Relaxed surfaces of Ti4VSiSn2 (I4/mcm)

Miller indices refer to the conventional cell with roughly a = 10.4 Å, c = 5.1 Å. A slab's termination, or an adsorbate's site, needn't be the most stable one. Unless it was free, the lattice is the bulk crystal's, which may come from another functional.

A (211) slab (16 Si, 32 Sn, 64 Ti and 16 V atoms), relaxed in r2SCAN+rVV10:
128
Lattice="10.5191 0 0 3.5933 15.1016 0 0 0 27.9149" pbc="T T F"
Ti 7.736 6.543 7.621
Ti 9.533 14.094 7.621
Ti 2.043 1.978 7.797
Ti 4.772 6.758 7.799
Ti 3.84 9.529 7.797
Ti 6.569 14.308 7.799
Si 4.599 1.169 8.028
Si 6.396 8.72 8.028
Sn 9.647 2.162 8.108
Sn 11.444 9.712 8.108
V 10.748 4.66 8.206
V 12.544 12.211 8.206
Sn 2.86 4.655 8.53
Sn 4.657 12.205 8.53
Sn 6.138 4.524 8.695
Sn 7.935 12.075 8.695
Ti 6.911 1.881 8.991
Ti 2.266 7.414 8.961
Ti 8.707 9.432 8.991
Ti 4.063 14.965 8.961
Sn 9.812 6.919 9.365
Sn 11.609 14.47 9.365
V 8.831 4.353 9.597
V 10.628 11.903 9.597
Si 2.782 0.662 9.844
Si 4.579 8.213 9.844
Ti 6.879 6.973 10.048
Ti 8.676 14.524 10.048
Ti 4.313 2.748 10.122
Ti 6.11 10.299 10.122
Ti 1.093 2.653 10.255
Ti 2.89 10.204 10.255
Ti 4.266 5.756 10.756
Ti 6.062 13.307 10.756
Ti 9.08 1.31 11.03
Ti 11.669 5.712 11.03
Ti 10.877 8.861 11.03
Ti 13.465 13.263 11.03
V 7.02 3.963 11.253
V 8.817 11.514 11.253
Si 0.938 0.246 11.452
Si 2.734 7.797 11.452
Sn 6.167 1.432 11.738
Sn 7.963 8.982 11.738
Sn 9.59 3.793 12.156
Sn 11.387 11.344 12.156
Ti 3.282 1.056 12.35
Sn 2.655 3.768 12.324
Ti 9.105 6.52 12.259
Ti 5.079 8.607 12.35
Sn 4.452 11.319 12.324
Ti 10.902 14.071 12.259
Sn 6.198 6.072 12.764
Sn 7.995 13.622 12.764
V 5.239 3.572 13.075
Si 11.425 7.346 13.109
V 7.035 11.123 13.075
Si 13.222 14.897 13.109
Ti 0.657 1.884 13.456
Ti 3.257 6.238 13.484
Ti 2.454 9.435 13.456
Ti 5.053 13.789 13.484
Ti 8.063 1.78 13.771
Ti 9.859 9.331 13.771
Ti 11.179 4.957 14.144
Ti 12.976 12.508 14.144
Ti 5.466 0.499 14.431
Ti 7.262 8.05 14.431
Ti 8.065 4.853 14.459
Ti 9.862 12.404 14.459
V 3.484 3.165 14.84
Si 9.613 6.942 14.806
V 5.28 10.716 14.84
Si 11.41 14.493 14.806
Sn 2.524 0.666 15.151
Sn 4.321 8.216 15.151
Sn 6.067 2.969 15.591
Ti 5.44 5.681 15.565
Sn 7.864 10.52 15.591
Ti 7.237 13.232 15.565
Ti 10.136 0.217 15.656
Ti 11.933 7.768 15.656
Sn 9.651 2.944 15.759
Sn 11.448 10.495 15.759
Sn 2.556 5.306 16.176
Sn 4.352 12.856 16.176
Si 7.785 6.491 16.462
Si 9.582 14.042 16.462
V 1.702 2.774 16.662
V 3.499 10.325 16.662
Ti 7.573 1.025 16.885
Ti 10.161 5.427 16.885
Ti 9.369 8.576 16.885
Ti 11.958 12.978 16.885
Ti 4.457 0.981 17.159
Ti 6.253 8.532 17.159
Ti 7.629 4.084 17.66
Ti 9.426 11.635 17.66
Ti 4.409 3.989 17.793
Ti 6.206 11.54 17.793
Ti 3.64 7.315 17.867
Ti 5.437 14.866 17.867
Si 5.94 6.075 18.071
Si 7.737 13.626 18.071
V 10.41 2.385 18.318
V 12.207 9.935 18.318
Sn 11.226 7.369 18.55
Sn 13.023 14.92 18.55
Ti 1.812 4.856 18.923
Ti 3.608 12.407 18.923
Ti 8.253 6.874 18.954
Ti 10.049 14.424 18.954
Sn 2.584 2.213 19.219
Sn 4.381 9.764 19.219
Sn 5.862 2.083 19.385
Sn 7.659 9.633 19.385
V 8.494 2.077 19.709
V 10.29 9.628 19.709
Sn 9.594 4.576 19.807
Sn 11.391 12.126 19.807
Si 4.123 5.568 19.887
Si 5.92 13.119 19.887
Ti 6.679 4.759 20.118
Ti 5.747 7.53 20.116
Ti 8.476 12.31 20.118
Ti 7.544 15.081 20.116
Ti 0.986 0.194 20.294
Ti 2.783 7.745 20.294

A (411) slab (20 Si, 40 Sn, 80 Ti and 20 V atoms, net moment 12.2 μB), relaxed in r2SCAN+rVV10:
160
Lattice="14.5413 0 0 -1.5442 16.5421 0 0 0 24.9001" pbc="T T F"
Sn 13.636 3.886 7.329
Sn 5.572 12.135 7.353
Si 12.001 16.179 7.442
Ti 1.384 5.737 7.489
Si 5.52 7.919 7.462
Ti 7.887 13.942 7.526
V 8.993 3.917 7.595
V 0.958 12.195 7.608
Sn 6.324 0.998 7.715
Sn 12.821 9.246 7.747
Ti 4.868 5.336 7.839
Sn 10.418 6.211 7.798
Ti 11.374 13.607 7.846
Sn 2.352 14.502 7.792
Ti 7.495 6.398 7.978
Ti 1.053 8.74 8.01
Ti -0.557 14.674 7.994
Ti 9.09 0.505 8.065
Ti 3.504 0.746 8.091
Ti 11.998 1.606 8.099
Sn 2.67 3.374 8.078
Ti 9.982 8.995 8.097
Ti 3.951 9.872 8.106
Sn 9.202 11.631 8.092
Ti 13.454 6.544 8.265
Ti 5.4 14.841 8.26
Si 3.288 7.386 8.433
Si 9.768 15.646 8.401
V 7.486 3.476 8.451
Ti 6.964 9.782 8.546
V -0.571 11.733 8.481
Ti 0.441 1.506 8.563
V 5.047 2.726 9.464
V 11.556 10.986 9.475
Ti 11.853 4.532 9.616
Ti 3.805 12.802 9.606
Si 1.085 6.803 9.733
Si 7.575 15.075 9.728
Sn 9.703 2.575 9.801
Sn 1.655 10.825 9.788
Ti 0.448 4.266 9.93
Ti 6.954 12.535 9.926
Ti 11.328 7.63 10.13
Ti 5.371 7.746 10.089
Ti 9.742 13.64 10.149
Ti 3.289 15.908 10.12
Ti 11.88 16.018 10.068
Sn 6.198 5.071 10.227
Ti 3.242 5.364 10.15
Sn 8.318 7.915 10.191
Sn 12.685 13.338 10.244
Sn 0.294 16.199 10.193
Ti 7.568 0.503 10.406
Ti 9.173 5.25 10.408
Ti -0.461 8.772 10.423
Ti 1.112 13.513 10.411
V 2.92 2.143 10.554
Sn 12.98 2.164 10.636
Sn 4.94 10.441 10.628
V 9.43 10.38 10.561
Ti 10.707 0.228 10.816
Si 13.457 6.24 10.818
Ti 2.68 8.5 10.824
Si 5.416 14.501 10.818
V 7.259 9.764 11.847
V 0.764 1.499 11.857
Sn 5.179 1.492 11.925
Ti 7.594 3.271 11.866
Si 11.293 5.656 11.886
Sn 11.691 9.762 11.932
Ti -0.436 11.545 11.871
Si 3.244 13.922 11.883
Ti 10.707 3.11 12.309
Ti 1.05 6.558 12.315
Ti 2.657 11.382 12.303
Ti 7.554 14.828 12.302
Sn 1.877 3.915 12.353
Ti 7.012 6.505 12.445
Sn 8.378 12.176 12.352
Ti -1.029 14.788 12.447
Ti 13.406 4.207 12.455
Sn 4 6.797 12.547
Ti 5.361 12.466 12.453
Sn 10.496 15.077 12.548
Ti 4.827 4.153 12.585
Ti 9.711 7.602 12.591
Ti 11.319 12.426 12.598
Ti 1.675 15.872 12.597
Sn 8.726 0.95 12.968
Si 9.125 5.056 13.014
Ti 12.823 7.441 13.034
Sn 0.697 9.22 12.975
V 5.113 9.213 13.043
Si 1.088 13.332 13.018
Ti 4.769 15.709 13.029
V 13.159 0.947 13.054
Ti 3.196 2.212 14.076
Si 6.961 4.472 14.082
Ti 9.711 10.483 14.084
Si -1.083 12.752 14.082
Sn 0.937 0.271 14.272
V 10.988 0.331 14.339
Sn 7.438 8.547 14.264
V 2.956 8.568 14.346
Ti 6.337 1.94 14.477
Ti 11.245 5.462 14.492
Ti 12.85 10.208 14.495
Ti 3.221 13.741 14.489
Sn 12.1 2.796 14.709
Ti 2.635 5.348 14.75
Sn -0.322 5.641 14.673
Sn 4.038 11.055 14.707
Sn 6.189 13.916 14.657
Ti 0.506 2.965 14.811
Ti 9.09 3.082 14.77
Ti 6.994 11.236 14.832
Ti 1.043 11.346 14.78
Ti 9.131 13.614 14.751
Ti 5.429 6.446 14.97
Ti 11.92 14.718 14.974
Sn 10.715 8.136 15.1
Sn 2.678 16.429 15.112
Si 4.792 3.908 15.167
Si 11.298 12.179 15.172
Ti 8.565 6.18 15.284
Ti 0.527 14.452 15.295
V 0.829 7.985 15.436
V 7.318 16.267 15.425
Ti 5.436 9.206 16.337
Ti 13.454 0.93 16.354
V 12.932 7.236 16.449
V 4.904 15.52 16.419
Si 2.588 3.326 16.467
Si 9.106 11.607 16.499
Ti 6.964 4.168 16.635
Ti -1.068 12.413 16.64
Ti 1.926 0.84 16.794
Ti 10.436 1.716 16.803
Sn 3.206 7.337 16.822
Ti 8.419 9.106 16.801
Ti 2.373 9.965 16.809
Ti 11.328 10.206 16.835
Sn 9.671 15.622 16.808
Ti 4.823 1.971 16.89
Ti 12.922 4.314 16.922
Ti 4.89 12.58 16.906
Sn 10 4.501 17.102
Ti 1.008 5.375 17.061
Sn 1.981 12.752 17.108
Ti 7.5 13.647 17.055
Sn 7.597 1.465 17.153
Sn -0.447 9.714 17.185
V 11.425 6.794 17.305
V 3.374 15.059 17.292
Si 0.356 2.793 17.438
Ti 4.493 4.975 17.411
Ti 10.987 13.312 17.374
Si 6.873 11.075 17.458
Sn -1.239 15.118 17.547
Sn 6.781 6.825 17.571

A (110) slab (4 Si, 8 Sn, 16 Ti and 4 V atoms, net moment 4.1 μB), relaxed in r2SCAN+rVV10 with the first 13 atoms held:
32
Lattice="5.0199 0 0 2.5099 7.3453 0 0 0 27.7992" pbc="T T F"
Ti 2.51 0.998 11.515
Ti 2.51 6.347 11.515
Sn 5.02 1.287 13.105
V 1.255 3.673 13.105
V 3.765 3.673 13.105
Sn 5.02 6.059 13.105
Ti 2.51 0.998 14.695
Ti 2.51 6.347 14.695
Sn 2.51 3.673 15.49
Ti 5.02 2.083 15.777
Ti 5.02 5.262 15.777
Si 1.255 0 16.777
Si 3.765 0 16.777
Ti 5.015 0.822 7.426
Ti 5.015 6.523 7.426
Sn 5.013 3.673 7.789
Ti 2.499 2.032 8.443
Ti 2.499 5.314 8.443
Si 3.762 0.002 9.492
Si 3.762 7.343 9.492
Ti 5.027 2.118 10.381
Ti 5.027 5.228 10.381
Sn 2.515 3.673 10.707
Ti 2.51 2.082 17.844
Ti 2.51 5.264 17.844
Sn 5.022 3.673 17.953
Ti 5.021 0.985 18.906
Ti 5.021 6.36 18.906
V 1.372 3.673 20.184
V 3.66 3.673 20.191
Sn 2.515 1.237 20.585
Sn 2.515 6.108 20.585

A (321) slab (20 Si, 40 Sn, 80 Ti and 20 V atoms), relaxed in r2SCAN+rVV10:
160
Lattice="14.5413 0 0 4.3323 14.9065 0 0 0 26.2545" pbc="T T F"
Sn 6.838 4.134 7.134
Sn 9.004 11.588 7.134
Sn 10.498 1.468 7.491
Sn 12.664 8.921 7.491
Si 3.454 0.345 7.655
Si 5.62 7.798 7.655
Ti 1.857 2.327 7.775
Ti 4.023 9.781 7.775
Ti 13.384 1.141 7.898
Ti 7.66 1.637 7.884
V 11.598 3.933 7.88
Ti 15.551 8.594 7.898
Ti 9.826 9.09 7.884
V 13.764 11.386 7.88
Ti 4.832 2.414 8.232
Ti 6.998 9.867 8.232
Ti 1.722 5.637 8.328
Sn 10.451 6.352 8.313
Ti 3.888 13.09 8.328
Sn 12.617 13.805 8.313
Ti 7.604 6.482 8.508
Ti 9.77 13.935 8.508
V 9.291 3.79 8.64
Sn 14.106 3.806 8.61
V 11.457 11.243 8.64
Sn 16.272 11.259 8.61
Si 1.182 0.107 8.722
Ti 4.867 5.418 8.683
Si 3.348 7.56 8.722
Ti 7.034 12.871 8.683
Ti 13.497 6.58 8.778
Ti 15.663 14.033 8.778
V 7.267 3.598 9.879
Sn 2.86 3.681 9.917
Sn 5.026 11.134 9.917
V 9.433 11.051 9.879
Ti 11.908 2.019 9.98
Ti 14.074 9.472 9.98
Si 15.653 7.361 10.09
Si 17.819 14.814 10.09
Ti 9.15 0.827 10.236
Ti 3.217 0.94 10.218
Ti 11.316 8.28 10.236
Ti 5.383 8.394 10.218
Sn 6.174 1.126 10.286
Sn 8.34 8.579 10.286
Ti 11.896 5.152 10.516
Ti 14.062 12.606 10.516
Ti 15.069 1.925 10.581
Ti 17.236 9.378 10.581
Sn 6.226 5.844 11.048
Ti 3.256 6.205 10.989
Sn 8.392 13.298 11.048
Ti 5.422 13.658 10.989
Ti 15.021 5.035 11.072
Ti 17.188 12.488 11.072
Ti 9.178 6.111 11.183
Ti 11.344 13.565 11.183
V 5.137 3.384 11.323
Sn 9.554 3.363 11.337
Si 13.47 7.169 11.27
V 7.303 10.837 11.323
Sn 11.72 10.816 11.337
Si 15.636 14.622 11.27
Sn 12.988 3.235 12.262
Sn 15.154 10.688 12.262
Si 11.295 6.906 12.484
Si 13.461 14.359 12.484
Ti 13.418 0.493 12.621
V 2.979 3.161 12.558
Ti 15.584 7.946 12.621
V 5.146 10.614 12.558
Ti 7.564 1.555 12.678
Ti 9.731 9.008 12.678
Ti 4.828 0.435 12.798
Sn 1.843 0.735 12.779
Ti 6.994 7.888 12.798
Sn 4.009 8.188 12.779
Ti 10.675 1.497 13.073
Ti 12.841 8.95 13.073
Ti 7.576 4.662 13.182
Ti 9.743 12.116 13.182
Sn 1.868 5.424 13.475
Ti 13.424 5.725 13.456
Sn 4.034 12.877 13.475
Ti 15.59 13.178 13.456
Ti 10.687 4.604 13.577
Ti 4.833 5.666 13.633
Ti 12.853 12.057 13.577
Ti 7 13.119 13.633
V 15.272 2.998 13.696
V 17.438 10.451 13.696
Si 9.123 6.706 13.77
Si 11.289 14.16 13.77
Sn 5.263 2.924 13.992
Sn 7.43 10.377 13.992
Sn 8.698 2.796 14.918
V 13.114 2.775 14.932
Sn 10.864 10.249 14.918
V 15.281 10.228 14.932
Si 6.948 6.443 14.985
Si 9.114 13.897 14.985
Ti 9.073 0.048 15.072
Ti 11.24 7.501 15.072
Sn 12.026 0.315 15.207
Ti 3.23 1.124 15.183
Sn 14.192 7.768 15.207
Ti 5.396 8.577 15.183
Ti 2.62 7.407 15.266
Ti 4.786 14.86 15.266
Ti 6.355 1.007 15.739
Ti 3.182 4.235 15.674
Ti 8.522 8.46 15.739
Ti 5.348 11.688 15.674
Sn 12.077 5.034 15.968
Ti 15.035 5.219 16.036
Ti 9.101 5.332 16.019
Sn 14.244 12.487 15.968
Ti 17.201 12.672 16.036
Ti 11.268 12.785 16.019
Si 4.765 6.252 16.164
Si 6.931 13.705 16.164
Sn 0.85 2.478 16.338
Ti 6.344 4.141 16.274
Sn 3.017 9.931 16.338
Ti 8.51 11.594 16.274
V 10.985 2.561 16.376
V 13.151 10.015 16.376
Si 2.528 6.052 17.533
Ti 6.921 7.033 17.477
Si 4.695 13.505 17.533
Ti 9.087 14.486 17.477
Ti 13.384 0.741 17.572
Sn 4.146 2.353 17.644
V 8.961 2.37 17.614
Ti 15.55 8.194 17.572
Sn 6.312 9.806 17.644
V 11.127 9.823 17.614
Ti 12.814 7.13 17.747
Ti 14.98 14.584 17.747
Ti 1.989 0.523 17.927
Sn 9.967 7.26 17.942
Ti 4.155 7.976 17.927
Sn 12.133 14.714 17.942
Ti 13.42 3.745 18.023
Ti 15.586 11.199 18.023
V 6.654 2.226 18.374
Ti 10.591 4.522 18.371
Ti 4.867 5.018 18.357
V 8.82 9.679 18.374
Ti 12.758 11.976 18.371
Ti 7.033 12.471 18.357
Ti 1.853 3.832 18.48
Ti 4.019 11.285 18.48
Si 14.798 5.814 18.6
Si 16.964 13.267 18.6
Sn 7.754 4.692 18.764
Sn 9.92 12.145 18.764
Sn 11.414 2.025 19.121
Sn 13.58 9.478 19.121

A (100) slab (8 Si, 16 Sn, 32 Ti and 8 V atoms, net moment 1.7 μB), relaxed in r2SCAN+rVV10:
64
Lattice="5.0199 0 0 0 20.7747 0 0 0 24.2535" pbc="T T F"
Ti 5.018 0.771 7.574
Ti 2.512 9.607 7.577
Ti 0.002 11.158 7.574
Ti 2.508 19.994 7.577
Sn 5.003 3.484 7.7
Sn 2.522 6.895 7.699
Sn 0.016 13.871 7.7
Sn 2.498 17.282 7.699
Ti 2.496 2.1 8.68
Ti 0.011 8.282 8.677
Ti 2.524 12.488 8.68
Ti 5.009 18.67 8.677
V 1.257 5.187 9.457
V 3.765 5.193 9.479
V 1.255 15.581 9.479
V 3.762 15.574 9.457
Si 3.756 -0.002 9.662
Si 1.264 10.386 9.662
Si 3.775 10.383 9.663
Si 1.245 20.77 9.663
Ti 5.007 2.197 10.3
Ti 2.523 8.183 10.3
Ti 0.012 12.585 10.3
Ti 2.497 18.57 10.3
Sn 2.506 3.487 11.167
Sn 0.015 6.897 11.163
Sn 2.514 13.875 11.167
Sn 5.005 17.284 11.163
Ti 2.497 0.775 11.816
Ti 0.01 9.612 11.819
Ti 2.523 11.162 11.816
Ti 5.01 20 11.819
Ti 0.013 4.42 12.438
Ti 2.52 5.969 12.435
Ti 5.007 14.807 12.438
Ti 2.5 16.357 12.435
Sn 0.004 1.707 13.087
Sn 2.525 8.684 13.091
Sn 5.016 12.094 13.087
Sn 2.495 19.072 13.091
Ti 2.522 2.997 13.953
Ti 0.013 7.399 13.953
Ti 2.497 13.384 13.953
Ti 5.007 17.786 13.953
Si 1.265 5.198 14.591
Si 3.774 5.196 14.591
Si 1.246 15.583 14.591
Si 3.755 15.586 14.591
V 1.253 0.008 14.797
V 3.765 0.001 14.775
V 1.255 10.388 14.775
V 3.767 10.395 14.797
Ti 0.014 3.094 15.573
Ti 2.521 7.299 15.576
Ti 5.006 13.481 15.573
Ti 2.499 17.686 15.576
Sn 2.526 1.71 16.554
Sn 0.012 8.687 16.555
Sn 2.494 12.098 16.554
Sn 5.008 19.074 16.555
Ti 2.512 4.423 16.679
Ti 0.002 5.975 16.676
Ti 2.508 14.811 16.679
Ti 5.018 16.362 16.676

A (101) slab (12 Si, 24 Sn, 48 Ti and 12 V atoms), relaxed in r2SCAN+rVV10:
96
Lattice="7.7623 0 0 1.6232 15.4382 0 0 0 27.5929" pbc="T T F"
Ti 3.598 0.177 7.603
Ti 4.409 7.896 7.603
Sn 8.091 5.033 7.695
Sn 8.903 12.752 7.695
Si 1.227 1.021 8.122
Ti 2.56 3.34 8.137
V 5.342 5.139 8.052
Si 2.038 8.74 8.122
Ti 3.372 11.059 8.137
V 6.153 12.858 8.052
Sn 5.162 2.328 8.323
Sn 5.973 10.047 8.323
Ti 7.387 7.64 8.462
Ti 8.198 15.36 8.462
Ti 2.552 6.276 8.973
Ti 3.363 13.995 8.973
Ti 7.65 2.766 9.489
Ti 8.462 10.485 9.489
Sn 5.057 6.831 10.146
Sn 5.868 14.55 10.146
Ti 2.828 1.506 10.197
Ti 3.64 9.225 10.197
V 4.634 4.183 10.29
V 5.445 11.902 10.29
Si 0.47 0.371 10.416
Si 1.281 8.09 10.416
Ti 7.645 5.879 10.576
Ti 8.457 13.598 10.576
Sn 1.968 4.07 10.877
Sn 2.78 11.789 10.877
Ti 5.83 1.168 11.136
Ti 6.642 8.887 11.136
Ti 2.758 6.536 11.928
Ti 3.57 14.255 11.928
Sn 6.545 3.634 12.192
Sn 7.356 11.353 12.192
Ti 0.94 1.873 12.523
Ti 1.752 9.592 12.523
V 3.884 3.496 12.664
Si 8.167 7.357 12.666
V 4.696 11.215 12.664
Si 8.978 15.076 12.666
Ti 5.798 6.239 12.869
Ti 6.61 13.958 12.869
Sn 3.495 0.87 13.034
Sn 4.306 8.589 13.034
Ti 0.921 4.894 13.492
Ti 1.733 12.613 13.492
Ti 6.03 1.364 14.101
Ti 6.841 9.083 14.101
Sn 3.456 5.388 14.559
Sn 4.268 13.107 14.559
Ti 1.153 0.019 14.724
Ti 1.964 7.738 14.724
V 3.066 2.761 14.929
Si 7.358 6.62 14.926
V 3.878 10.48 14.929
Si 8.17 14.339 14.926
Ti 6.01 4.384 15.07
Ti 6.822 12.103 15.07
Sn 0.406 2.624 15.401
Sn 1.218 10.343 15.401
Ti 5.004 7.441 15.664
Ti 5.816 15.16 15.664
Ti 1.12 5.09 16.456
Ti 1.932 12.809 16.456
Sn 4.983 2.188 16.716
Sn 5.794 9.907 16.716
Ti 7.068 0.379 17.017
Ti 7.879 8.098 17.017
Si 6.481 5.887 17.177
Si 7.293 13.606 17.177
V 2.317 2.075 17.303
V 3.129 9.794 17.303
Ti 4.122 4.752 17.396
Sn 2.705 7.145 17.447
Ti 4.934 12.471 17.396
Sn 3.517 14.864 17.447
Ti 7.063 3.492 18.104
Ti 7.875 11.211 18.104
Ti 5.21 7.7 18.62
Ti 6.022 15.419 18.62
Ti 8.138 6.336 19.13
Ti 8.949 14.055 19.13
Sn 1.789 3.929 19.27
Sn 2.6 11.649 19.27
V 1.609 1.118 19.541
Ti 4.391 2.918 19.456
Si 5.724 5.236 19.471
V 2.421 8.837 19.541
Ti 5.202 10.637 19.456
Si 6.536 12.956 19.471
Sn 6.622 1.225 19.898
Sn 7.433 8.944 19.898
Ti 3.353 6.081 19.99
Ti 4.165 13.8 19.99

A (211) slab (16 Si, 32 Sn, 64 Ti and 16 V atoms), relaxed in r2SCAN+rVV10:
128
Lattice="10.5191 0 0 3.5933 15.1016 0 0 0 28.7616" pbc="T T F"
Ti 4.635 3.312 7.657
Ti 6.431 10.863 7.657
Ti 2.066 2.023 8.204
Ti 3.863 9.574 8.204
Ti 4.637 6.587 8.325
Ti 6.434 14.138 8.325
Si 4.547 0.985 8.447
Si 6.343 8.536 8.447
Sn 9.611 2.116 8.504
Sn 11.408 9.667 8.504
V 10.626 4.62 8.654
V 12.423 12.171 8.654
Sn 2.68 4.665 9.04
Sn 4.477 12.216 9.04
Sn 6.416 4.695 9.157
Sn 8.213 12.245 9.157
Ti 6.845 1.995 9.354
Ti 2.191 7.41 9.42
Ti 8.642 9.545 9.354
Ti 3.988 14.961 9.42
Sn 9.672 6.918 9.692
Sn 11.469 14.469 9.692
Si 2.76 0.673 10.246
V 8.932 4.288 10.158
Si 4.557 8.224 10.246
V 10.729 11.839 10.158
Ti 4.31 2.756 10.42
Ti 6.107 10.307 10.42
Ti 6.904 7.059 10.464
Ti 8.701 14.61 10.464
Ti 1.038 2.639 10.659
Ti 2.835 10.189 10.659
Ti 4.29 5.796 11.117
Ti 6.087 13.346 11.117
Ti 9.049 1.287 11.444
Ti 11.619 5.736 11.429
Ti 10.846 8.838 11.444
Ti 13.415 13.287 11.429
V 7.08 3.97 11.744
V 8.877 11.521 11.744
Si 0.93 0.247 11.889
Si 2.726 7.798 11.889
Sn 6.139 1.464 12.144
Sn 7.935 9.015 12.144
Sn 2.681 3.794 12.683
Sn 9.641 3.768 12.662
Ti 9.096 6.527 12.669
Sn 4.478 11.345 12.683
Sn 11.437 11.319 12.662
Ti 10.892 14.077 12.669
Ti 3.273 1.083 12.762
Ti 5.069 8.634 12.762
Sn 6.166 6.1 13.166
Sn 7.963 13.65 13.166
V 5.25 3.584 13.542
Si 11.427 7.349 13.538
V 7.047 11.135 13.542
Si 13.224 14.9 13.538
Ti 0.712 1.867 13.911
Ti 3.266 6.232 13.912
Ti 2.509 9.418 13.911
Ti 5.062 13.783 13.912
Ti 8.018 1.776 14.169
Ti 9.814 9.326 14.169
Ti 11.224 4.962 14.593
Ti 13.021 12.512 14.593
Ti 5.457 0.505 14.85
Ti 7.254 8.056 14.85
Ti 8.01 4.87 14.851
Ti 9.807 12.421 14.851
V 3.472 3.153 15.22
Si 9.611 6.939 15.224
V 5.269 10.704 15.22
Si 11.408 14.49 15.224
Sn 2.556 0.638 15.596
Sn 4.353 8.188 15.596
Ti 5.45 5.654 15.999
Ti 7.247 13.205 15.999
Ti 10.146 0.211 16.092
Sn 6.041 2.943 16.078
Sn 9.601 2.969 16.099
Ti 11.943 7.761 16.092
Sn 7.838 10.494 16.078
Sn 11.398 10.52 16.099
Sn 2.584 5.273 16.618
Sn 4.38 12.824 16.618
Si 7.793 6.49 16.873
Si 9.589 14.041 16.873
V 1.642 2.767 17.018
V 3.439 10.318 17.018
Ti 7.623 1.001 17.332
Ti 10.193 5.45 17.318
Ti 9.42 8.552 17.332
Ti 11.989 13.001 17.318
Ti 4.432 0.942 17.644
Ti 6.229 8.492 17.644
Ti 7.684 4.099 18.103
Ti 9.481 11.649 18.103
Ti 4.412 3.981 18.342
Ti 3.615 7.229 18.298
Ti 6.209 11.532 18.342
Ti 5.412 14.78 18.298
Si 5.962 6.064 18.516
Si 7.759 13.615 18.516
V 10.31 2.449 18.603
V 12.106 10 18.603
Sn 11.366 7.37 19.07
Sn 13.163 14.921 19.07
Ti 8.328 6.878 19.342
Ti 10.124 14.428 19.342
Ti 1.877 4.743 19.407
Ti 3.674 12.293 19.407
Sn 2.306 2.043 19.604
Sn 4.103 9.593 19.604
Sn 6.042 2.072 19.721
Sn 7.839 9.623 19.721
V 8.615 2.117 20.107
V 10.412 9.668 20.107
Sn 9.631 4.621 20.258
Si 4.176 5.752 20.315
Sn 11.427 12.172 20.258
Si 5.973 13.303 20.315
Ti 4.085 0.15 20.437
Ti 5.882 7.701 20.437
Ti 6.656 4.714 20.558
Ti 8.453 12.265 20.558
Ti 4.088 3.425 21.105
Ti 5.885 10.976 21.105
